Relaxed structures: I-4 ZnGa2Se4(001) on C2/c Rb2PaF7(11-1)

2 cells of ZnGa2Se4(001) on 1 of Rb2PaF7(11-1), with [110] along [1-10]; the film is strained by +3.9% and −3.7% in the plane and +0.3% along its normal. The learned potential PET-MAD placed the film on the substrate, for up to three pairs of terminations. DFT then relaxed up to 6 Å on each side of the interface, with the rest of the substrate held and the rest of the film rigid, and the same atoms of each slab alone.

The interface (56 F, 16 Ga, 8 Pa, 16 Rb, 32 Se and 8 Zn atoms), relaxed in r2SCAN+rVV10:
136
Lattice="7.8037 0 0 -0.5909 7.8544 0 0 0 57.6" pbc="T T F"
F 3.363 2.162 7.07
Rb 6.357 1.742 7.625
F 0.927 3.164 7.935
F 4.844 4.072 8.091
F 2.348 5.301 8.488
Pa 2.931 3.265 8.848
F 1.845 1.005 9.349
F 6.658 7.648 9.474
F 4.327 1.798 9.648
Rb 7.067 4.899 9.605
F 6.924 2.242 10.316
Rb 3.594 7.041 10.372
F 1.494 3.2 10.626
F 3.84 4.306 10.575
F 0.844 6.67 10.996
Pa 0.532 0.803 11.137
F 5.778 7.824 11.915
F 2.496 1.052 12.078
Rb 4.94 2.573 12.419
F 6.324 5.169 12.435
F 0.072 2.146 12.809
Rb 1.471 4.673 12.938
F 3.86 6.243 13.218
F -0.014 7.376 13.379
Pa 5.829 6.485 14.121
F 5.523 0.591 14.273
F 4.921 4.237 14.65
F 2.622 2.984 14.808
Rb 2.768 0.221 14.947
F 7.298 5.135 14.953
Rb 7.252 2.439 15.668
F 2.131 5.379 15.661
F 6.807 7.53 15.806
F 4.508 6.277 15.964
F 4.497 2.068 16.341
Pa 3.599 4.029 16.493
F 1.639 3.138 17.235
F 5.569 4.271 17.396
F 2.158 0.553 17.734
Rb 0.154 5.84 17.676
F 3.11 5.368 18.142
Rb 5.114 0.081 18.2
F 7.503 1.651 18.479
F 3.63 2.784 18.64
Pa 1.669 1.893 19.382
F 0.772 3.853 19.534
F 0.17 7.499 19.911
F 5.674 6.246 20.07
F 3.137 0.543 20.214
Rb 5.821 3.483 20.208
F 5.774 0.787 20.922
Rb 2.5 5.701 20.929
F 2.647 2.938 21.067
F 0.347 1.685 21.226
F -0.255 5.331 21.603
Pa 6.652 7.291 21.754
F 4.691 6.4 22.496
F 0.817 7.534 22.657
Rb 3.809 1.234 22.919
F 5.17 3.794 23.029
F 6.735 0.735 23.438
Rb 0.26 3.342 23.425
F 2.716 4.899 23.794
F 6.678 5.978 23.93
Pa 4.7 5.15 24.667
F 3.797 7.125 24.87
F 3.706 2.81 25.249
F 1.416 1.656 25.276
F 6.032 3.681 25.545
Rb 1.071 6.774 25.536
F 0.775 4.123 26.186
F 5.742 6.127 26.336
Rb 6.05 0.983 26.363
F 3.288 4.907 26.482
Pa 2.245 2.795 26.939
F 3.382 1.072 27.323
F 0.641 1.665 27.735
Rb 6.429 4.261 28.346
F 3.737 3.531 28.66
F 1.317 3.932 28.826
Ga 2.614 3.91 30.237
Se 6.56 1.976 30.947
Se 2.535 6.079 31.043
Se 6.409 6.155 31.007
Se 2.672 1.783 31.14
Ga 0.428 5.911 32.45
Zn 0.564 1.975 32.523
Ga 4.78 2.034 32.465
Zn 4.585 5.974 32.545
Se 4.439 3.945 33.938
Se 0.74 4.009 33.928
Se 0.26 7.817 33.947
Se 4.941 0.131 33.962
Ga 2.889 0.062 35.224
Ga 6.493 3.989 35.219
Se 6.647 1.928 36.502
Se 2.739 2.118 36.504
Se 2.45 5.856 36.502
Se 6.345 6.045 36.504
Ga 0.79 2.022 37.94
Ga 4.397 5.95 37.94
Zn 4.694 2.02 37.984
Zn 0.496 5.947 37.984
Se 4.75 0.008 39.402
Se 1.026 0.108 39.4
Se 0.553 3.935 39.402
Se 4.632 4.035 39.4
Ga 6.791 0.061 40.693
Ga 2.594 3.988 40.693
Se 2.745 1.928 41.957
Se 6.641 2.118 41.959
Se 6.351 5.856 41.957
Se 2.443 6.045 41.959
Zn 0.792 2.02 43.439
Ga 4.692 2.022 43.395
Ga 0.495 5.95 43.395
Zn 4.398 5.947 43.439
Se 0.848 0.008 44.856
Se 4.927 0.108 44.855
Se 4.455 3.935 44.856
Se 0.73 4.035 44.855
Ga 2.888 0.06 46.142
Ga 6.494 3.988 46.136
Se 6.685 1.927 47.421
Se 2.777 2.131 47.394
Se 2.401 5.849 47.403
Se 6.298 6.049 47.422
Ga 0.85 2.295 48.836
Ga 4.335 5.677 48.842
Zn 4.733 2.314 48.877
Zn 0.441 5.656 48.884
Se 4.596 0.016 50.271
Se 1.175 0.102 50.267
Ga 6.786 0.088 50.49
Se 0.656 3.92 50.459
Se 4.499 4.04 50.459

The strained slab of I-4 ZnGa2Se4(001) alone (16 Ga, 32 Se and 8 Zn atoms), relaxed in r2SCAN+rVV10:
56
Lattice="7.8037 0 0 -0.5909 7.8544 0 0 0 33.6" pbc="T T F"
Se 6.601 1.987 6.992
Se 6.353 5.974 6.993
Se 2.75 1.877 7.233
Se 2.402 6.098 7.231
Ga 2.589 3.989 8.125
Zn 0.523 1.808 8.548
Ga 4.898 1.892 8.515
Ga 0.254 6.076 8.513
Zn 4.629 6.174 8.547
Se 4.451 3.916 9.971
Se 0.699 4.053 9.968
Se 0.769 0 10.158
Se 4.972 0.118 10.163
Ga 2.869 0.062 11.323
Ga 6.481 3.99 11.367
Se 6.629 1.931 12.612
Se 2.721 2.12 12.614
Se 2.432 5.858 12.612
Se 6.327 6.047 12.614
Ga 0.772 2.025 14.05
Ga 4.379 5.952 14.05
Zn 4.676 2.022 14.094
Zn 0.478 5.95 14.094
Se 4.732 0.01 15.511
Se 1.008 0.11 15.51
Se 0.535 3.937 15.511
Se 4.614 4.038 15.51
Ga 6.773 0.063 16.803
Ga 2.576 3.99 16.803
Se 2.727 1.931 18.067
Se 6.623 2.12 18.069
Se 6.333 5.858 18.067
Se 2.426 6.047 18.069
Zn 0.774 2.022 19.549
Ga 4.674 2.025 19.505
Zn 4.38 5.95 19.549
Ga 0.477 5.952 19.505
Se 0.83 0.01 20.966
Se 4.91 0.11 20.965
Se 4.437 3.937 20.966
Se 0.712 4.038 20.965
Ga 6.477 3.99 22.246
Ga 2.87 0.062 22.252
Se 6.667 1.929 23.531
Se 2.759 2.133 23.503
Se 2.383 5.851 23.513
Se 6.281 6.051 23.532
Ga 0.832 2.298 24.945
Zn 4.716 2.316 24.986
Zn 0.423 5.658 24.994
Ga 4.317 5.679 24.951
Se 4.578 0.019 26.381
Se 1.157 0.104 26.377
Ga 6.768 0.09 26.599
Se 0.639 3.922 26.569
Se 4.481 4.042 26.568

The interface (56 F, 16 Ga, 8 Pa, 16 Rb, 32 Se and 8 Zn atoms), relaxed in r2SCAN+rVV10:
136
Lattice="7.8037 0 0 -0.5909 7.8544 0 0 0 57.6" pbc="T T F"
F 3.363 2.162 6.897
Rb 6.357 1.742 7.453
F 0.927 3.164 7.762
F 4.844 4.072 7.918
F 2.348 5.301 8.315
Pa 2.931 3.265 8.676
F 1.845 1.005 9.177
F 6.658 7.648 9.301
Rb 7.067 4.899 9.433
F 4.327 1.798 9.475
F 6.924 2.242 10.143
Rb 3.594 7.041 10.2
F 3.84 4.306 10.402
F 1.494 3.2 10.454
F 0.844 6.67 10.824
Pa 0.532 0.803 10.964
F 5.778 7.824 11.742
F 2.496 1.052 11.905
Rb 4.94 2.573 12.246
F 6.324 5.169 12.262
F 0.072 2.146 12.636
Rb 1.471 4.673 12.766
F 3.86 6.243 13.046
F -0.014 7.376 13.207
Pa 5.829 6.485 13.948
F 5.523 0.591 14.1
F 4.921 4.237 14.477
F 2.622 2.984 14.636
Rb 2.768 0.221 14.774
F 7.298 5.135 14.781
Rb 7.252 2.439 15.495
F 2.131 5.379 15.488
F 6.807 7.53 15.633
F 4.508 6.277 15.792
F 4.497 2.068 16.169
Pa 3.599 4.029 16.321
F 1.639 3.138 17.063
F 5.569 4.271 17.223
Rb 0.154 5.84 17.503
F 2.158 0.553 17.561
Rb 5.114 0.081 18.027
F 3.11 5.368 17.969
F 7.503 1.651 18.307
F 3.63 2.784 18.468
Pa 1.669 1.893 19.21
F 0.772 3.853 19.361
F 0.17 7.499 19.738
F 5.674 6.246 19.897
F 3.137 0.543 20.042
Rb 5.821 3.483 20.035
F 5.774 0.787 20.75
Rb 2.5 5.701 20.756
F 2.647 2.938 20.894
F 0.347 1.685 21.053
F -0.255 5.331 21.43
Pa 6.652 7.291 21.582
F 4.691 6.4 22.324
F 0.817 7.534 22.485
Rb 3.83 1.239 22.735
F 5.145 3.791 22.897
F 6.727 0.723 23.246
Rb 0.274 3.31 23.343
F 2.742 4.887 23.613
F 6.681 5.965 23.727
Pa 4.696 5.2 24.502
F 3.788 7.16 24.699
F 3.464 2.525 25.137
F 1.014 1.58 25.399
F 5.924 3.676 25.388
Rb 1.053 6.765 25.352
F 0.849 4.154 26.041
F 5.795 6.205 26.116
Rb 5.947 1.065 26.33
F 3.411 4.843 26.255
Pa 2.179 2.689 26.911
F 2.681 0.66 27.348
F 4.134 2.776 27.842
F 0.379 2.101 27.919
Rb 6.488 4.397 28.117
F 1.911 4.131 28.607
Ga 4.251 0.374 29.864
Zn 2.477 4.19 30.556
Se 2.777 2.032 31.327
Se 6.574 3.165 31.281
Se 6.34 5.531 31.313
Se 2.382 6.376 31.266
Ga 4.708 2.559 32.737
Ga 0.443 6.12 32.712
Se 0.901 0.398 33.896
Se 4.88 0.407 33.895
Se 0.655 4.104 34.031
Se 4.489 4.558 34.045
Zn 2.887 0.388 35.392
Ga 6.793 0.393 35.388
Ga 2.57 4.318 35.445
Zn 6.478 4.318 35.467
Se 6.545 2.305 36.87
Se 2.82 2.405 36.869
Se 2.347 6.232 36.87
Se 6.427 6.332 36.869
Ga 0.782 2.358 38.161
Ga 4.388 6.285 38.161
Se 0.933 0.298 39.425
Se 4.829 0.487 39.427
Se 4.54 4.226 39.425
Se 0.632 4.415 39.427
Ga 2.88 0.392 40.863
Zn 6.784 0.39 40.907
Zn 2.586 4.317 40.907
Ga 6.487 4.319 40.863
Se 2.643 2.305 42.325
Se 6.722 2.405 42.324
Se 6.249 6.232 42.325
Se 2.525 6.332 42.324
Ga 4.684 2.358 43.616
Ga 0.486 6.285 43.616
Se 4.835 0.298 44.88
Se 0.927 0.487 44.882
Se 0.638 4.226 44.88
Se 4.534 4.415 44.882
Ga 6.76 0.346 46.309
Ga 2.586 4.37 46.318
Zn 2.876 0.401 46.375
Zn 6.498 4.319 46.356
Se 6.89 2.309 47.73
Se 2.981 2.448 47.7
Se 2.244 6.254 47.774
Se 6.335 6.3 47.84
Ga 4.235 6.231 49.136
Ga 1.247 2.329 49.382
Ga 5.772 2.796 49.968
Zn 6.864 7.59 50.28
Se 1.833 0.303 50.452
Se 4.052 4.33 50.564
Se 5.241 0.373 50.66
Se 0.009 3.86 50.667

The strained slab of I-4 ZnGa2Se4(001) alone (16 Ga, 32 Se and 8 Zn atoms), relaxed in r2SCAN+rVV10:
56
Lattice="7.8037 0 0 -0.5909 7.8544 0 0 0 34.56" pbc="T T F"
Ga 4.285 0.886 6.973
Se 6.371 5.121 8.006
Se 2.211 6.615 8.024
Se 2.936 2.701 8.304
Se 6.749 2.807 8.386
Zn 3.857 4.974 8.461
Ga 0.459 6.065 9.568
Ga 4.79 2.419 9.778
Se 0.852 0.357 10.81
Se 4.834 0.299 10.917
Se 0.701 4.097 10.974
Se 4.578 4.481 11.072
Zn 2.809 0.392 12.353
Ga 6.789 0.388 12.351
Ga 2.586 4.339 12.416
Zn 6.61 4.342 12.472
Se 6.552 2.313 13.842
Se 2.828 2.414 13.841
Se 2.355 6.241 13.842
Se 6.434 6.341 13.841
Ga 0.79 2.366 15.133
Ga 4.396 6.294 15.133
Se 0.941 0.307 16.397
Se 4.837 0.496 16.399
Se 4.547 4.234 16.397
Se 0.639 4.423 16.399
Ga 2.888 0.401 17.835
Ga 6.495 4.328 17.835
Zn 6.792 0.399 17.879
Zn 2.594 4.326 17.879
Se 2.651 2.313 19.297
Se 6.73 2.414 19.296
Se 6.257 6.241 19.297
Se 2.533 6.341 19.296
Ga 4.692 2.366 20.588
Ga 0.494 6.294 20.588
Se 4.843 0.307 21.852
Se 0.935 0.496 21.854
Se 0.646 4.234 21.852
Se 4.541 4.423 21.854
Zn 2.884 0.41 23.347
Ga 6.768 0.354 23.281
Zn 6.506 4.328 23.329
Ga 2.594 4.379 23.29
Se 6.898 2.318 24.702
Se 2.989 2.457 24.672
Se 2.251 6.263 24.746
Se 6.343 6.309 24.812
Ga 4.243 6.24 26.108
Ga 1.254 2.337 26.354
Ga 5.78 2.805 26.94
Zn 6.872 7.599 27.252
Se 1.84 0.312 27.424
Se 4.06 4.338 27.536
Se 5.249 0.381 27.632
Se 0.017 3.869 27.639
